Relaxed surfaces of ZrSc7N8 (Fm-3m)

Miller indices refer to the conventional cell with roughly a = 9.0 Å. A slab's termination, or an adsorbate's site, needn't be the most stable one. Unless it was free, the lattice is the bulk crystal's, which may come from another functional.

A (100) slab (16 N, 14 Sc and 2 Zr atoms), relaxed in r2SCAN with the first 16 atoms held:
32
Lattice="6.3735 0 0 0 6.3735 0 0 0 21.771" pbc="T T F"
Zr 0 0 6.342
Sc 3.187 0 6.338
N 1.58 1.58 6.277
N 4.793 1.58 6.277
Sc 0 3.187 6.338
Sc 3.187 3.187 6.329
N 1.58 4.793 6.277
N 4.793 4.793 6.277
N 0 0 8.493
N 3.187 0 8.503
Sc 1.593 1.593 8.503
Sc 4.78 1.593 8.503
N 0 3.187 8.503
N 3.187 3.187 8.514
Sc 1.593 4.78 8.503
Sc 4.78 4.78 8.503
Sc 0 0 10.767
Sc 3.187 0 10.765
N 1.598 1.598 10.774
N 4.775 1.598 10.774
Sc 0 3.187 10.765
Zr 3.187 3.187 10.772
N 1.598 4.775 10.774
N 4.775 4.775 10.774
N 0 0 12.97
N 3.187 0 12.981
Sc 1.582 1.582 12.958
Sc 4.791 1.582 12.958
N 0 3.187 12.981
N 3.187 3.187 12.951
Sc 1.582 4.791 12.958
Sc 4.791 4.791 12.958

A (100) slab with O added as an adsorbate (16 N, 1 O, 14 Sc and 2 Zr atoms), relaxed in r2SCAN with the first 16 atoms held:
33
Lattice="6.3735 0 0 0 6.3735 0 0 0 21.771" pbc="T T F"
N 0 0 6.314
N 3.187 0 6.301
Sc 1.583 1.583 6.325
Sc 4.79 1.583 6.325
N 0 3.187 6.301
N 3.187 3.187 6.329
Sc 1.583 4.79 6.325
Sc 4.79 4.79 6.325
Sc 0 0 8.514
Sc 3.187 0 8.514
N 1.601 1.601 8.514
N 4.772 1.601 8.514
Sc 0 3.187 8.514
Zr 3.187 3.187 8.514
N 1.601 4.772 8.514
N 4.772 4.772 8.514
N 0 0 10.636
N 3.187 3.187 10.729
N 3.187 0 10.786
Sc 1.564 1.564 10.837
Sc 4.81 1.564 10.838
N 0 3.187 10.786
Sc 1.564 4.81 10.838
Sc 4.81 4.81 10.838
Sc 3.187 0 13.025
N 1.618 1.618 12.961
N 4.756 1.618 12.962
Sc 0 3.187 13.025
Sc 3.187 3.187 13.001
N 1.618 4.756 12.962
N 4.756 4.756 12.962
Zr 0 0 13.486
O 0.003 0.003 15.26

A (100) slab with O added as an adsorbate (16 N, 1 O, 14 Sc and 2 Zr atoms), relaxed in r2SCAN with the first 16 atoms held:
33
Lattice="6.3735 0 0 0 6.3735 0 0 0 21.771" pbc="T T F"
N 0 0 6.314
N 3.187 0 6.301
Sc 1.583 1.583 6.325
Sc 4.79 1.583 6.325
N 0 3.187 6.301
N 3.187 3.187 6.329
Sc 1.583 4.79 6.325
Sc 4.79 4.79 6.325
Sc 0 0 8.514
Sc 3.187 0 8.514
N 1.601 1.601 8.514
N 4.772 1.601 8.514
Sc 0 3.187 8.514
Zr 3.187 3.187 8.514
N 1.601 4.772 8.514
N 4.772 4.772 8.514
N 0 3.192 10.705
N 3.187 3.154 10.726
N 0 0.007 10.755
N 3.187 0.027 10.751
Sc 1.555 4.787 10.797
Sc 4.818 4.787 10.797
Sc 1.547 1.601 10.861
Sc 4.827 1.601 10.861
N 1.7 4.745 12.84
N 4.673 4.745 12.84
Sc 3.187 6.35 12.946
N 1.587 1.555 13.046
N 4.786 1.555 13.046
Sc 3.187 3.188 12.956
Zr 0 6.341 13.302
Sc 0 3.397 13.359
O 0 4.996 14.704

A (100) slab (16 N, 14 Sc and 2 Zr atoms), relaxed in r2SCAN with the first 16 atoms held:
32
Lattice="6.3735 0 0 0 6.3735 0 0 0 21.771" pbc="T T F"
N 0 0 6.314
N 3.187 0 6.301
Sc 1.583 1.583 6.325
Sc 4.79 1.583 6.325
N 0 3.187 6.301
N 3.187 3.187 6.329
Sc 1.583 4.79 6.325
Sc 4.79 4.79 6.325
Sc 0 0 8.514
Sc 3.187 0 8.514
N 1.601 1.601 8.514
N 4.772 1.601 8.514
Sc 0 3.187 8.514
Zr 3.187 3.187 8.514
N 1.601 4.772 8.514
N 4.772 4.772 8.514
N 0 0 10.829
N 3.187 0 10.788
Sc 1.599 1.599 10.762
Sc 4.775 1.598 10.762
N 0 3.187 10.788
N 3.187 3.187 10.79
Sc 1.598 4.775 10.762
Sc 4.775 4.775 10.762
Zr 0 0 12.944
Sc 3.187 0 12.941
Sc 0 3.187 12.941
N 1.581 1.581 13.002
N 4.792 1.581 13.002
Sc 3.187 3.187 12.958
N 1.581 4.792 13.002
N 4.792 4.792 13.002
